Relaxed structures from a DFT study of the reaction S (adatom) + Ge (top layer) → S (top layer) + Ge (adatom) (incorporation of an adatom) on clean Ge(001)-2×1

They can include metastable forms and reference structures, such as a clean host or a free molecule. Learned potentials proposed many of the starting structures, and made any amorphous part.

A slab (Ge112H32S), relaxed in r2SCAN+rVV10 with the first 64 atoms held:
145
Lattice="16.001 0 0 0 16.001 0 0 0 25" pbc="T T F"
H 2 0.829 6
H 6 0.829 6
H 10.001 0.829 6
H 14.001 0.829 6
H 2 3.171 6
H 6 3.171 6
H 10.001 3.171 6
H 14.001 3.171 6
H 2 4.829 6
H 6 4.829 6
H 10.001 4.829 6
H 14.001 4.829 6
H 2 7.171 6
H 6 7.171 6
H 10.001 7.171 6
H 14.001 7.171 6
H 2 8.83 6
H 6 8.83 6
H 10.001 8.83 6
H 14.001 8.83 6
H 2 11.172 6
H 6 11.172 6
H 10.001 11.172 6
H 14.001 11.172 6
H 2 12.83 6
H 6 12.83 6
H 10.001 12.83 6
H 14.001 12.83 6
H 2 15.172 6
H 6 15.172 6
H 10.001 15.172 6
H 14.001 15.172 6
Ge 2 2 7
Ge 6 2 7
Ge 10.001 2 7
Ge 14.001 2 7
Ge 2 6 7
Ge 6 6 7
Ge 10.001 6 7
Ge 14.001 6 7
Ge 2 10.001 7
Ge 6 10.001 7
Ge 10.001 10.001 7
Ge 14.001 10.001 7
Ge 2 14.001 7
Ge 6 14.001 7
Ge 10.001 14.001 7
Ge 14.001 14.001 7
Ge 0 2 8.414
Ge 4 2 8.414
Ge 8.001 2 8.414
Ge 12.001 2 8.414
Ge 0 6 8.414
Ge 4 6 8.414
Ge 8.001 6 8.414
Ge 12.001 6 8.414
Ge 0 10.001 8.414
Ge 4 10.001 8.414
Ge 8.001 10.001 8.414
Ge 12.001 10.001 8.414
Ge 0 14.001 8.414
Ge 4 14.001 8.414
Ge 8.001 14.001 8.414
Ge 12.001 14.001 8.414
Ge 4.021 3.998 9.824
Ge 7.965 4.013 9.849
Ge 12.019 4.011 9.84
Ge 15.94 4.002 9.829
Ge 4.052 7.997 9.82
Ge 7.948 7.978 9.798
Ge 12.057 7.996 9.814
Ge 15.995 7.992 9.812
Ge 4.005 12.003 9.821
Ge 7.911 12.019 9.801
Ge 12.012 12.006 9.82
Ge 15.951 12.013 9.806
Ge 4.075 15.999 9.826
Ge 12.063 15.996 9.842
Ge 15.982 15.996 9.84
Ge 8.022 15.993 9.852
Ge 1.976 3.994 11.144
Ge 2.027 8.002 11.148
Ge 9.99 7.964 11.08
Ge 1.964 12.002 11.145
Ge 9.938 12.086 11.096
Ge 2.041 15.999 11.144
Ge 9.997 4.031 11.213
Ge 10.064 15.959 11.222
Ge 5.981 3.985 11.333
Ge 13.974 3.994 11.348
Ge 6.013 7.99 11.324
Ge 14.037 7.979 11.299
Ge 5.956 12.012 11.318
Ge 13.996 12.05 11.293
Ge 6.046 15.988 11.334
Ge 14.021 15.975 11.363
Ge 9.868 10.014 12.302
Ge 2.01 1.997 12.537
Ge 2.012 5.996 12.526
Ge 1.978 10.002 12.539
Ge 2.013 14 12.537
Ge 10.019 2.004 12.567
Ge 10.069 6.086 12.638
Ge 14.072 10.019 12.662
Ge 10.082 13.954 12.667
Ge 6.016 1.985 12.798
Ge 14.012 1.988 12.808
Ge 5.99 5.986 12.791
Ge 14.029 6.007 12.81
Ge 5.967 10.003 12.754
Ge 6.031 13.993 12.806
Ge 13.966 13.979 12.866
Ge 11.853 10.058 13.627
Ge 8.071 10.148 14.031
Ge 3.926 1.864 14.133
Ge 0.103 2.119 14.137
Ge 8.105 2.062 14.144
Ge 0.116 5.865 14.128
Ge 3.911 6.129 14.133
Ge 3.901 9.88 14.114
Ge 0.064 10.137 14.144
Ge 0.097 13.862 14.126
Ge 3.932 14.129 14.127
Ge 11.935 1.813 14.162
Ge 8.071 5.811 14.155
Ge 8.099 13.795 14.177
Ge 12.008 6.098 14.28
Ge 11.931 13.918 14.349
Ge 3.022 3.992 14.918
Ge 0.982 8.008 14.91
Ge 8.814 8.003 14.877
Ge 3.014 12.008 14.917
Ge 9.009 15.921 14.931
Ge 1 15.987 14.92
Ge 11.019 3.937 14.974
Ge 11.273 8.36 15.238
Ge 11.08 11.633 15.31
Ge 0.633 3.994 15.749
Ge 3.376 8.013 15.736
Ge 3.391 15.994 15.744
Ge 8.622 3.942 15.751
Ge 8.569 11.884 15.787
Ge 0.623 12.007 15.755
Ge 11.369 15.946 15.781
S 11.583 9.898 16.91

A slab (Ge112H32S), relaxed in r2SCAN+rVV10 with the first 64 atoms held:
145
Lattice="16.001 0 0 0 16.001 0 0 0 25" pbc="T T F"
H 2 0.829 6
H 6 0.829 6
H 10.001 0.829 6
H 14.001 0.829 6
H 2 3.171 6
H 6 3.171 6
H 10.001 3.171 6
H 14.001 3.171 6
H 2 4.829 6
H 6 4.829 6
H 10.001 4.829 6
H 14.001 4.829 6
H 2 7.171 6
H 6 7.171 6
H 10.001 7.171 6
H 14.001 7.171 6
H 2 8.83 6
H 6 8.83 6
H 10.001 8.83 6
H 14.001 8.83 6
H 2 11.172 6
H 6 11.172 6
H 10.001 11.172 6
H 14.001 11.172 6
H 2 12.83 6
H 6 12.83 6
H 10.001 12.83 6
H 14.001 12.83 6
H 2 15.172 6
H 6 15.172 6
H 10.001 15.172 6
H 14.001 15.172 6
Ge 2 2 7
Ge 6 2 7
Ge 10.001 2 7
Ge 14.001 2 7
Ge 2 6 7
Ge 6 6 7
Ge 10.001 6 7
Ge 14.001 6 7
Ge 2 10.001 7
Ge 6 10.001 7
Ge 10.001 10.001 7
Ge 14.001 10.001 7
Ge 2 14.001 7
Ge 6 14.001 7
Ge 10.001 14.001 7
Ge 14.001 14.001 7
Ge 0 2 8.414
Ge 4 2 8.414
Ge 8.001 2 8.414
Ge 12.001 2 8.414
Ge 0 6 8.414
Ge 4 6 8.414
Ge 8.001 6 8.414
Ge 12.001 6 8.414
Ge 0 10.001 8.414
Ge 4 10.001 8.414
Ge 8.001 10.001 8.414
Ge 12.001 10.001 8.414
Ge 0 14.001 8.414
Ge 4 14.001 8.414
Ge 8.001 14.001 8.414
Ge 12.001 14.001 8.414
Ge 4.068 0.004 9.824
Ge 7.998 -0.001 9.823
Ge 15.994 -0.001 9.821
Ge 4.006 4 9.822
Ge 7.96 4.002 9.822
Ge 12.033 3.996 9.82
Ge 15.938 4.002 9.824
Ge 4.033 8.012 9.811
Ge 7.988 8.003 9.827
Ge 12.028 7.994 9.846
Ge 15.964 7.999 9.829
Ge 4.009 12.005 9.825
Ge 7.936 11.999 9.826
Ge 12.007 11.994 9.83
Ge 15.936 12.001 9.821
Ge 12.073 15.999 9.819
Ge 2.038 0 11.144
Ge 9.994 3.928 11.14
Ge 1.967 3.999 11.15
Ge 2.012 8.001 11.145
Ge 1.964 12.002 11.145
Ge 10.043 15.962 11.138
Ge 9.996 7.917 11.207
Ge 9.959 11.954 11.161
Ge 6.042 0.019 11.325
Ge 14.042 0.003 11.324
Ge 5.981 4.018 11.302
Ge 13.983 4 11.341
Ge 14.005 7.986 11.345
Ge 6.004 8.053 11.287
Ge 5.967 12.034 11.328
Ge 13.972 12 11.327
Ge 10.104 1.939 12.53
Ge 2.016 1.997 12.537
Ge 1.992 6.003 12.537
Ge 1.993 10.001 12.532
Ge 2.005 14.002 12.535
Ge 10.015 13.965 12.528
Ge 10.092 5.865 12.579
Ge 10.003 9.951 12.581
Ge 5.911 6.048 12.706
Ge 5.993 2.038 12.778
Ge 14.006 1.99 12.788
Ge 13.97 5.994 12.823
Ge 5.984 10.04 12.786
Ge 14.003 10.003 12.787
Ge 6.009 14.036 12.799
Ge 14.011 14.002 12.78
Ge 8.032 6.306 13.925
Ge 3.922 1.894 14.139
Ge 11.948 1.985 14.146
Ge 0.093 2.137 14.119
Ge 8.124 2.081 14.077
Ge 0.078 5.877 14.128
Ge 3.899 6.162 14.143
Ge 3.901 9.899 14.125
Ge 0.083 10.137 14.13
Ge 0.091 13.884 14.126
Ge 8.114 13.96 14.115
Ge 11.932 14.132 14.121
Ge 3.919 14.157 14.135
Ge 11.9 5.998 14.21
Ge 11.938 9.875 14.161
Ge 8.038 10.333 14.166
Ge 0.99 0.014 14.917
Ge 9.126 0.034 14.9
Ge 3.016 4.024 14.92
Ge 0.981 8.008 14.918
Ge 9.084 8.292 14.884
Ge 3.007 12.031 14.915
Ge 11.027 12.015 14.917
Ge 9.298 3.923 15.239
Ge 11.486 0.04 15.708
Ge 11.703 3.944 15.691
Ge 0.625 4.007 15.74
Ge 0.617 12.013 15.741
Ge 3.383 0.02 15.752
Ge 3.376 8.035 15.753
Ge 11.428 7.972 15.752
Ge 8.639 12.145 15.768
S 7.908 5.438 16.052

A slab (Ge112H32S), relaxed in r2SCAN+rVV10 with the first 64 atoms held:
145
Lattice="16.001 0 0 0 16.001 0 0 0 25" pbc="T T F"
H 2 0.829 6
H 6 0.829 6
H 10.001 0.829 6
H 14.001 0.829 6
H 2 3.171 6
H 6 3.171 6
H 10.001 3.171 6
H 14.001 3.171 6
H 2 4.829 6
H 6 4.829 6
H 10.001 4.829 6
H 14.001 4.829 6
H 2 7.171 6
H 6 7.171 6
H 10.001 7.171 6
H 14.001 7.171 6
H 2 8.83 6
H 6 8.83 6
H 10.001 8.83 6
H 14.001 8.83 6
H 2 11.172 6
H 6 11.172 6
H 10.001 11.172 6
H 14.001 11.172 6
H 2 12.83 6
H 6 12.83 6
H 10.001 12.83 6
H 14.001 12.83 6
H 2 15.172 6
H 6 15.172 6
H 10.001 15.172 6
H 14.001 15.172 6
Ge 2 2 7
Ge 6 2 7
Ge 10.001 2 7
Ge 14.001 2 7
Ge 2 6 7
Ge 6 6 7
Ge 10.001 6 7
Ge 14.001 6 7
Ge 2 10.001 7
Ge 6 10.001 7
Ge 10.001 10.001 7
Ge 14.001 10.001 7
Ge 2 14.001 7
Ge 6 14.001 7
Ge 10.001 14.001 7
Ge 14.001 14.001 7
Ge 0 2 8.414
Ge 4 2 8.414
Ge 8.001 2 8.414
Ge 12.001 2 8.414
Ge 0 6 8.414
Ge 4 6 8.414
Ge 8.001 6 8.414
Ge 12.001 6 8.414
Ge 0 10.001 8.414
Ge 4 10.001 8.414
Ge 8.001 10.001 8.414
Ge 12.001 10.001 8.414
Ge 0 14.001 8.414
Ge 4 14.001 8.414
Ge 8.001 14.001 8.414
Ge 12.001 14.001 8.414
Ge 4.055 -0.001 9.839
Ge 12.059 0 9.827
Ge 15.996 -0.001 9.84
Ge 4.019 4.007 9.836
Ge 7.946 4.002 9.831
Ge 12.021 3.996 9.821
Ge 15.948 4.008 9.838
Ge 4.041 8 9.81
Ge 7.999 7.991 9.797
Ge 12.068 7.999 9.804
Ge 15.975 7.995 9.817
Ge 4.013 11.998 9.828
Ge 7.957 12.009 9.814
Ge 12.015 12.006 9.816
Ge 15.93 12.003 9.824
Ge 7.977 15.996 9.839
Ge 9.984 3.993 11.149
Ge 2.011 8.009 11.14
Ge 10.038 8.001 11.109
Ge 1.96 12.045 11.145
Ge 9.98 12.005 11.145
Ge 1.981 4.017 11.176
Ge 2.036 15.985 11.186
Ge 10.028 15.998 11.156
Ge 14.026 0 11.331
Ge 5.98 3.995 11.35
Ge 13.969 4 11.337
Ge 6.031 7.97 11.258
Ge 14.018 8.001 11.318
Ge 5.997 12.023 11.307
Ge 13.956 12.01 11.327
Ge 6.016 15.974 11.361
Ge 10.002 1.997 12.548
Ge 10.022 6.015 12.488
Ge 1.889 10.022 12.488
Ge 9.993 9.986 12.489
Ge 9.996 13.998 12.549
Ge 2 2.01 12.554
Ge 2.026 6.043 12.573
Ge 2.034 13.991 12.602
Ge 6.042 9.964 12.661
Ge 6.001 1.99 12.809
Ge 14 1.998 12.8
Ge 6.013 6.028 12.791
Ge 13.973 6.009 12.788
Ge 13.94 9.998 12.769
Ge 14.001 14.008 12.797
Ge 5.958 13.97 12.853
Ge 3.914 9.954 13.847
Ge 8.159 5.941 14.037
Ge 8.117 10.053 14.031
Ge 11.914 1.862 14.149
Ge 0.087 2.123 14.143
Ge 8.09 2.148 14.143
Ge 0.071 5.873 14.128
Ge 11.872 6.148 14.126
Ge 11.849 9.86 14.114
Ge 0.013 10.196 14.114
Ge 8.077 13.827 14.139
Ge 0.079 13.86 14.142
Ge 11.91 14.132 14.145
Ge 3.915 1.832 14.151
Ge 3.953 6.103 14.185
Ge 3.873 13.976 14.241
Ge 10.999 4.001 14.883
Ge 0.845 8.049 14.896
Ge 10.978 12 14.888
Ge 0.989 15.985 14.916
Ge 8.981 15.985 14.946
Ge 3.015 3.96 14.963
S 8.572 7.999 15.173
Ge 3.084 11.872 15.393
Ge 3.27 8.129 15.51
Ge 0.611 4.004 15.747
Ge 8.626 4.083 15.722
Ge 11.042 8.008 15.703
Ge 8.594 11.899 15.727
Ge 0.549 11.992 15.779
Ge 3.36 15.954 15.753
Ge 11.374 15.996 15.755
Ge 4.641 10.165 16.305

A slab (Ge112H32S), relaxed in r2SCAN+rVV10 with the first 64 atoms held:
145
Lattice="16.001 0 0 0 16.001 0 0 0 25" pbc="T T F"
H 2 0.829 6
H 6 0.829 6
H 10.001 0.829 6
H 14.001 0.829 6
H 2 3.171 6
H 6 3.171 6
H 10.001 3.171 6
H 14.001 3.171 6
H 2 4.829 6
H 6 4.829 6
H 10.001 4.829 6
H 14.001 4.829 6
H 2 7.171 6
H 6 7.171 6
H 10.001 7.171 6
H 14.001 7.171 6
H 2 8.83 6
H 6 8.83 6
H 10.001 8.83 6
H 14.001 8.83 6
H 2 11.172 6
H 6 11.172 6
H 10.001 11.172 6
H 14.001 11.172 6
H 2 12.83 6
H 6 12.83 6
H 10.001 12.83 6
H 14.001 12.83 6
H 2 15.172 6
H 6 15.172 6
H 10.001 15.172 6
H 14.001 15.172 6
Ge 2 2 7
Ge 6 2 7
Ge 10.001 2 7
Ge 14.001 2 7
Ge 2 6 7
Ge 6 6 7
Ge 10.001 6 7
Ge 14.001 6 7
Ge 2 10.001 7
Ge 6 10.001 7
Ge 10.001 10.001 7
Ge 14.001 10.001 7
Ge 2 14.001 7
Ge 6 14.001 7
Ge 10.001 14.001 7
Ge 14.001 14.001 7
Ge 0 2 8.414
Ge 4 2 8.414
Ge 8.001 2 8.414
Ge 12.001 2 8.414
Ge 0 6 8.414
Ge 4 6 8.414
Ge 8.001 6 8.414
Ge 12.001 6 8.414
Ge 0 10.001 8.414
Ge 4 10.001 8.414
Ge 8.001 10.001 8.414
Ge 12.001 10.001 8.414
Ge 0 14.001 8.414
Ge 4 14.001 8.414
Ge 8.001 14.001 8.414
Ge 12.001 14.001 8.414
Ge 7.986 0.001 9.826
Ge 12.059 -0.001 9.83
Ge 4.004 4.004 9.843
Ge 7.946 4 9.828
Ge 12.03 4.001 9.834
Ge 15.944 4.003 9.839
Ge 4.054 7.998 9.815
Ge 7.982 7.999 9.81
Ge 12.057 7.992 9.794
Ge 15.988 8 9.822
Ge 4.027 12.004 9.824
Ge 7.947 12.001 9.823
Ge 11.997 12.013 9.802
Ge 15.944 12.001 9.82
Ge 4.053 15.994 9.839
Ge 15.983 15.997 9.832
Ge 9.982 3.998 11.149
Ge 2.031 7.956 11.146
Ge 10.035 7.998 11.105
Ge 1.981 11.992 11.14
Ge 10.026 0.004 11.154
Ge 1.961 4.017 11.189
Ge 9.976 12.002 11.15
Ge 2.017 15.986 11.174
Ge 6.032 0.004 11.338
Ge 14.028 0.012 11.344
Ge 5.98 4.007 11.338
Ge 6.023 7.989 11.302
Ge 14.007 7.972 11.289
Ge 5.988 11.995 11.335
Ge 13.948 12.029 11.282
Ge 13.982 4.03 11.362
Ge 9.997 2.001 12.549
Ge 10.014 6.018 12.493
Ge 2.084 9.979 12.491
Ge 10.033 9.98 12.491
Ge 9.99 14.003 12.539
Ge 1.994 1.99 12.555
Ge 1.95 6.011 12.605
Ge 1.959 13.96 12.57
Ge 13.913 10.004 12.657
Ge 5.992 2.006 12.802
Ge 13.991 2.015 12.807
Ge 5.975 6.019 12.794
Ge 14.012 6.039 12.848
Ge 6.017 9.969 12.771
Ge 6.004 13.999 12.796
Ge 13.962 13.998 12.794
Ge 0.05 10.04 13.839
Ge 8.139 5.95 14.031
Ge 8.161 10.051 14.029
Ge 3.903 1.88 14.145
Ge 0.075 2.171 14.149
Ge 8.079 2.166 14.141
Ge 11.873 6.161 14.123
Ge 3.952 9.798 14.127
Ge 11.902 9.857 14.12
Ge 8.087 13.842 14.142
Ge 3.906 14.132 14.129
Ge 11.89 14.142 14.146
Ge 11.904 1.877 14.152
Ge 0.1 6.027 14.238
Ge 3.902 6.15 14.152
Ge 0.029 13.909 14.174
Ge 8.976 0.008 14.945
Ge 3.001 4.019 14.917
Ge 10.991 4.02 14.886
Ge 3.136 11.954 14.898
Ge 11.003 11.992 14.877
Ge 0.976 0.044 14.962
S 8.593 8.002 15.177
Ge 0.889 8.132 15.391
Ge 0.705 11.875 15.493
Ge 8.618 4.099 15.718
Ge 11.069 8.013 15.709
Ge 8.628 11.904 15.718
Ge 3.378 -0.001 15.751
Ge 11.369 0.007 15.76
Ge 0.628 4.05 15.751
Ge 3.42 8.009 15.794
Ge 15.344 9.848 16.304

A slab (Ge112H32S), relaxed in r2SCAN+rVV10 with the first 64 atoms held:
145
Lattice="16.001 0 0 0 16.001 0 0 0 25" pbc="T T F"
H 2 0.829 6
H 6 0.829 6
H 10.001 0.829 6
H 14.001 0.829 6
H 2 3.171 6
H 6 3.171 6
H 10.001 3.171 6
H 14.001 3.171 6
H 2 4.829 6
H 6 4.829 6
H 10.001 4.829 6
H 14.001 4.829 6
H 2 7.171 6
H 6 7.171 6
H 10.001 7.171 6
H 14.001 7.171 6
H 2 8.83 6
H 6 8.83 6
H 10.001 8.83 6
H 14.001 8.83 6
H 2 11.172 6
H 6 11.172 6
H 10.001 11.172 6
H 14.001 11.172 6
H 2 12.83 6
H 6 12.83 6
H 10.001 12.83 6
H 14.001 12.83 6
H 2 15.172 6
H 6 15.172 6
H 10.001 15.172 6
H 14.001 15.172 6
Ge 2 2 7
Ge 6 2 7
Ge 10.001 2 7
Ge 14.001 2 7
Ge 2 6 7
Ge 6 6 7
Ge 10.001 6 7
Ge 14.001 6 7
Ge 2 10.001 7
Ge 6 10.001 7
Ge 10.001 10.001 7
Ge 14.001 10.001 7
Ge 2 14.001 7
Ge 6 14.001 7
Ge 10.001 14.001 7
Ge 14.001 14.001 7
Ge 0 2 8.414
Ge 4 2 8.414
Ge 8.001 2 8.414
Ge 12.001 2 8.414
Ge 0 6 8.414
Ge 4 6 8.414
Ge 8.001 6 8.414
Ge 12.001 6 8.414
Ge 0 10.001 8.414
Ge 4 10.001 8.414
Ge 8.001 10.001 8.414
Ge 12.001 10.001 8.414
Ge 0 14.001 8.414
Ge 4 14.001 8.414
Ge 8.001 14.001 8.414
Ge 12.001 14.001 8.414
Ge 7.992 0 9.823
Ge 3.997 4.013 9.81
Ge 7.953 4.003 9.822
Ge 12.029 4.002 9.814
Ge 15.939 4.002 9.822
Ge 4.051 8 9.82
Ge 7.979 7.995 9.822
Ge 12.055 7.992 9.823
Ge 15.981 8.001 9.823
Ge 4.03 12.003 9.842
Ge 7.956 12.002 9.839
Ge 12.009 12.006 9.835
Ge 15.937 11.999 9.826
Ge 4.054 15.993 9.813
Ge 12.064 15.998 9.824
Ge 15.987 15.999 9.821
Ge 2.031 -0.001 11.14
Ge 1.965 4.001 11.148
Ge 9.996 3.981 11.141
Ge 2.023 8.006 11.145
Ge 10.02 7.98 11.144
Ge 1.97 12.003 11.147
Ge 9.977 12.017 11.188
Ge 10.034 15.953 11.151
Ge 5.96 4.041 11.287
Ge 13.974 4.001 11.328
Ge 6.016 8.017 11.32
Ge 14.022 8.003 11.327
Ge 13.967 11.998 11.333
Ge 6.019 15.977 11.304
Ge 14.035 15.989 11.324
Ge 6 12.023 11.365
Ge 2.016 1.998 12.531
Ge 10.093 1.97 12.499
Ge 1.983 6.005 12.532
Ge 9.996 5.966 12.533
Ge 1.988 10.003 12.539
Ge 10.006 9.975 12.509
Ge 1.999 14.004 12.537
Ge 9.965 14.008 12.608
Ge 5.938 2.023 12.667
Ge 14.023 1.993 12.772
Ge 5.954 6.027 12.79
Ge 13.984 6.006 12.788
Ge 5.988 9.995 12.804
Ge 13.966 9.991 12.795
Ge 13.983 13.994 12.796
Ge 6.039 14.026 12.85
Ge 8.068 2.106 13.855
Ge 11.957 1.801 14.132
Ge 3.937 1.879 14.123
Ge 0.102 2.118 14.114
Ge 0.072 5.869 14.13
Ge 8.094 5.965 14.07
Ge 3.884 6.147 14.141
Ge 11.881 6.144 14.135
Ge 3.898 9.879 14.138
Ge 11.863 9.854 14.137
Ge 0.062 10.13 14.125
Ge 8.139 10.092 14.056
Ge 0.079 13.871 14.125
Ge 3.917 14.145 14.129
Ge 8.12 13.994 14.245
Ge 11.912 14.149 14.159
Ge 3.019 4 14.907
Ge 11.108 3.96 14.866
Ge 0.964 8.004 14.916
Ge 3.007 12.018 14.915
Ge 10.989 12.008 14.881
Ge 0.996 15.993 14.916
S 8.581 8.006 15.207
Ge 8.91 0.13 15.417
Ge 8.694 3.954 15.521
Ge 3.398 0.013 15.745
Ge 0.626 3.988 15.733
Ge 11.05 7.998 15.718
Ge 0.615 12.001 15.736
Ge 8.635 11.956 15.725
Ge 11.443 0.008 15.799
Ge 3.352 8.014 15.757
Ge 7.349 1.839 16.303

A slab (Ge112H32S), relaxed in r2SCAN+rVV10 with the first 64 atoms held:
145
Lattice="16.001 0 0 0 16.001 0 0 0 25" pbc="T T F"
H 2 0.829 6
H 6 0.829 6
H 10.001 0.829 6
H 14.001 0.829 6
H 2 3.171 6
H 6 3.171 6
H 10.001 3.171 6
H 14.001 3.171 6
H 2 4.829 6
H 6 4.829 6
H 10.001 4.829 6
H 14.001 4.829 6
H 2 7.171 6
H 6 7.171 6
H 10.001 7.171 6
H 14.001 7.171 6
H 2 8.83 6
H 6 8.83 6
H 10.001 8.83 6
H 14.001 8.83 6
H 2 11.172 6
H 6 11.172 6
H 10.001 11.172 6
H 14.001 11.172 6
H 2 12.83 6
H 6 12.83 6
H 10.001 12.83 6
H 14.001 12.83 6
H 2 15.172 6
H 6 15.172 6
H 10.001 15.172 6
H 14.001 15.172 6
Ge 2 2 7
Ge 6 2 7
Ge 10.001 2 7
Ge 14.001 2 7
Ge 2 6 7
Ge 6 6 7
Ge 10.001 6 7
Ge 14.001 6 7
Ge 2 10.001 7
Ge 6 10.001 7
Ge 10.001 10.001 7
Ge 14.001 10.001 7
Ge 2 14.001 7
Ge 6 14.001 7
Ge 10.001 14.001 7
Ge 14.001 14.001 7
Ge 0 2 8.414
Ge 4 2 8.414
Ge 8.001 2 8.414
Ge 12.001 2 8.414
Ge 0 6 8.414
Ge 4 6 8.414
Ge 8.001 6 8.414
Ge 12.001 6 8.414
Ge 0 10.001 8.414
Ge 4 10.001 8.414
Ge 8.001 10.001 8.414
Ge 12.001 10.001 8.414
Ge 0 14.001 8.414
Ge 4 14.001 8.414
Ge 8.001 14.001 8.414
Ge 12.001 14.001 8.414
Ge 4.063 0.001 9.825
Ge 4.02 4.003 9.832
Ge 7.948 4.005 9.833
Ge 12.018 3.999 9.822
Ge 15.933 4.003 9.831
Ge 0.003 7.992 9.807
Ge 4.052 7.999 9.814
Ge 7.97 7.997 9.809
Ge 12.057 8 9.806
Ge 4.023 11.998 9.828
Ge 7.944 12.003 9.825
Ge 12.015 12.005 9.817
Ge 15.954 12.01 9.81
Ge 7.999 15.999 9.84
Ge 12.046 15.998 9.839
Ge 15.971 15.997 9.839
Ge 1.968 3.998 11.146
Ge 2.031 8.002 11.149
Ge 10.017 8.007 11.108
Ge 1.973 12.002 11.142
Ge 9.977 12.035 11.145
Ge 2.028 15.998 11.143
Ge 9.987 3.995 11.156
Ge 10.031 15.975 11.201
Ge 6.031 0.001 11.332
Ge 5.983 4.008 11.349
Ge 13.957 3.998 11.347
Ge 6.011 8.002 11.31
Ge 14.04 7.988 11.276
Ge 5.981 12 11.339
Ge 13.988 12.035 11.291
Ge 14.004 15.979 11.359
Ge 1.992 1.997 12.534
Ge 1.991 5.999 12.534
Ge 10.008 6.027 12.492
Ge 1.985 10.004 12.535
Ge 9.926 10.005 12.457
Ge 1.996 13.999 12.536
Ge 9.991 2.005 12.56
Ge 10.028 13.976 12.614
Ge 14.054 10.003 12.661
Ge 6.001 2.003 12.801
Ge 13.988 1.992 12.807
Ge 5.986 6.03 12.801
Ge 14 6.028 12.79
Ge 5.983 9.977 12.787
Ge 6.009 14.005 12.796
Ge 13.955 13.976 12.847
Ge 11.92 9.953 13.846
Ge 3.906 1.873 14.128
Ge 0.081 2.12 14.131
Ge 0.078 5.871 14.134
Ge 8.148 5.937 14.054
Ge 3.896 6.141 14.144
Ge 11.876 6.072 14.121
Ge 3.897 9.872 14.128
Ge 0.057 10.13 14.118
Ge 8.119 10.088 14.068
Ge 0.077 13.86 14.126
Ge 3.914 14.133 14.125
Ge 11.905 1.826 14.162
Ge 8.082 2.143 14.155
Ge 8.072 13.808 14.155
Ge 11.873 13.982 14.251
Ge 3.001 4.002 14.914
Ge 0.96 8.008 14.916
Ge 3.006 12.006 14.915
Ge 0.981 15.988 14.915
Ge 8.975 15.966 14.931
Ge 10.963 3.945 14.951
S 8.627 8.009 15.186
Ge 11.055 11.858 15.341
Ge 11.09 8.101 15.413
Ge 3.371 -0.001 15.74
Ge 0.609 3.994 15.744
Ge 8.587 4.078 15.749
Ge 0.605 11.992 15.739
Ge 3.349 8.015 15.753
Ge 8.548 11.894 15.787
Ge 11.345 15.951 15.756
Ge 12.394 10.041 16.385
